Relaxed structures from a DFT study of N on Te's site at the intrinsic stacking fault on (111) in ZnTe (F-43m)

They can include metastable forms and reference structures, such as a clean host or a free molecule. Learned potentials proposed many of the starting structures, and made any amorphous part.

A guest at one site (NTe95Zn96, charge -1), relaxed in r2SCAN:
192
Lattice="12.9704 -7.4884 0 0 14.9769 0 0 0 28.2747" pbc="T T T"
Te 0.062 0.036 2.482
Te 4.263 0.036 2.481
Te 2.162 3.674 2.481
Te 10.817 -3.749 2.606
Te 8.633 0.01 2.608
Te 12.969 -0.017 2.607
Te 6.477 3.74 2.606
Te 10.825 3.752 2.607
Te 4.326 7.471 2.607
Te 8.661 7.499 2.607
Te 2.162 11.243 2.606
Te 6.47 11.24 2.608
Zn 6.421 -1.211 3.411
Zn 2.162 6.166 3.411
Zn 10.873 6.278 3.411
Zn 8.649 -4.976 3.479
Zn 10.796 -1.257 3.479
Zn 2.162 -1.212 3.473
Zn 0.032 2.479 3.473
Zn 4.293 2.478 3.473
Zn 8.646 2.512 3.479
Zn 6.499 6.231 3.479
Zn 0.015 9.978 3.479
Zn 4.309 9.978 3.479
Te 8.643 -4.987 6.139
Te 2.162 -1.245 6.132
Te 6.464 -1.235 6.094
Te 10.803 -1.247 6.139
Te 0.003 2.495 6.132
Te 4.321 2.495 6.132
Te 8.651 2.501 6.139
Te 2.162 6.215 6.094
Te 6.491 6.242 6.139
Te 10.831 6.253 6.094
Te 0.002 9.979 6.139
Te 4.322 9.979 6.139
Zn 10.812 -6.24 7.012
Zn 4.322 -2.493 7.013
Zn 8.625 -2.483 7.002
Zn 2.162 1.249 7.022
Zn 6.482 1.249 7.012
Zn 10.809 1.248 7.024
Zn 0.002 4.99 7.012
Zn 4.323 4.99 7.012
Zn 8.669 5.005 7.001
Zn 2.162 8.712 7.001
Zn 6.486 8.737 7.024
Zn 0.002 12.484 7.013
Te 10.809 -6.241 9.672
Te 4.325 -2.496 9.672
Te 8.64 -2.491 9.666
Te 2.162 1.248 9.68
Te 6.486 1.248 9.672
Te 10.809 1.248 9.683
Te 0.001 4.993 9.672
Te 4.323 4.993 9.672
Te 8.655 4.997 9.665
Te 2.162 8.728 9.665
Te 6.485 8.737 9.683
Te -0.001 12.481 9.672
Zn 6.485 -3.742 10.573
Zn 10.805 -3.741 10.559
Zn 0 0 10.57
Zn 4.324 0 10.57
Zn 8.645 0 10.573
Zn 2.162 3.745 10.57
Zn 6.49 3.747 10.559
Zn 10.809 3.747 10.573
Zn 0.002 7.487 10.573
Zn 4.322 7.487 10.573
Zn 8.649 7.488 10.573
Zn 2.162 11.228 10.559
Te 6.486 -3.741 13.237
Te 10.809 -3.744 13.227
Te 0 0 13.234
Te 4.324 0 13.234
Te 8.645 -0.002 13.237
Te 2.162 3.745 13.234
Te 6.485 3.744 13.227
Te 10.807 3.747 13.237
Te 0.003 7.489 13.237
Te 4.321 7.489 13.237
Te 8.648 7.487 13.237
Te 2.162 11.233 13.227
Zn 10.81 -6.238 14.138
Zn 4.321 -2.496 14.138
Zn 8.652 -2.499 14.142
Zn 2.162 1.248 14.136
Zn 10.809 1.248 14.132
Zn 6.484 1.25 14.138
Zn -0.001 4.991 14.138
Zn 4.325 4.991 14.138
Zn 8.642 4.99 14.142
Zn 2.162 8.743 14.142
Zn 6.485 8.737 14.132
Zn 0.002 12.481 14.138
Te 10.811 -6.241 16.797
Te 4.324 -2.493 16.797
Te 8.66 -2.503 16.801
Te 2.162 1.249 16.793
Te 6.483 1.247 16.797
Te 10.809 1.249 16.788
Te 0.003 4.992 16.797
Te 4.321 4.992 16.797
Te 8.634 4.985 16.801
Te 6.485 8.737 16.788
Te 2.162 8.752 16.801
Te 0 12.484 16.797
Zn 10.823 -3.752 17.719
Zn 6.489 -3.743 17.689
Zn 0.004 0.003 17.702
Zn 4.32 0.003 17.702
Zn 8.648 -0.002 17.689
Zn 2.162 3.741 17.702
Zn 6.471 3.737 17.719
Zn 10.806 3.745 17.689
Zn 0.002 7.492 17.689
Zn 4.322 7.492 17.689
Zn 8.646 7.486 17.689
Zn 2.162 11.25 17.719
Te 6.491 -3.744 20.33
Te 0.003 0.003 20.348
Te 4.32 0.003 20.348
Te 8.65 -0.004 20.33
Te 2.162 3.741 20.348
Te 10.803 3.744 20.33
Te 0.003 7.494 20.33
Te 4.321 7.494 20.33
Te 8.644 7.484 20.33
Te 10.841 -3.762 20.369
Te 6.453 3.726 20.369
Te 2.162 11.271 20.369
Zn 8.654 -4.995 21.225
Zn 10.815 -1.252 21.225
Zn 6.485 -1.248 21.231
Zn 8.64 2.494 21.225
Zn 2.162 6.241 21.231
Zn 6.479 6.237 21.225
Zn 10.808 6.241 21.231
Zn 0.001 9.993 21.225
Zn 4.323 9.993 21.225
Zn 2.162 -1.202 21.311
Zn 0.039 2.474 21.312
Zn 4.285 2.474 21.312
Te 8.654 -4.995 23.865
Te 10.815 -1.252 23.865
Te 6.471 -1.24 23.865
Te 8.64 2.493 23.865
Te 2.162 6.224 23.865
Te 6.479 6.236 23.865
Te 10.823 6.249 23.865
Te 0.001 9.993 23.865
Te 4.323 9.993 23.865
Te 2.162 -1.143 23.965
Te 0.091 2.444 23.965
Te 4.232 2.444 23.965
Zn 8.635 -2.489 24.73
Zn 10.809 1.249 24.747
Zn 8.659 5 24.73
Zn 2.162 8.723 24.73
Zn 6.485 8.737 24.747
Zn 10.834 -6.214 24.759
Zn 12.961 -2.531 24.759
Zn 6.46 1.275 24.759
Zn 4.334 4.958 24.759
Zn 0.035 12.49 24.759
Zn 4.289 12.49 24.759
Zn 2.162 1.248 25.39
Te 10.952 -6.256 27.389
Te 8.636 -2.489 27.375
Te 4.266 -2.364 27.39
N 2.162 1.248 27.372
Te 6.342 1.233 27.389
Te 10.809 1.248 27.389
Te 0.086 4.876 27.389
Te 4.238 4.876 27.389
Te 8.659 4.999 27.375
Te 2.162 8.724 27.375
Te 6.486 8.737 27.389
Te 0.058 12.613 27.389
Zn 0.541 0.312 28.029
Zn 3.784 0.312 28.028
Zn 2.162 3.12 28.028
Zn 10.821 -3.751 28.209
Zn 6.424 -3.692 28.227
Zn 8.571 0.028 28.227
Zn 6.474 3.738 28.21
Zn 10.871 3.797 28.227
Zn 0.015 7.409 28.227
Zn 4.309 7.409 28.227
Zn 8.724 7.516 28.227
Zn 2.162 11.246 28.209
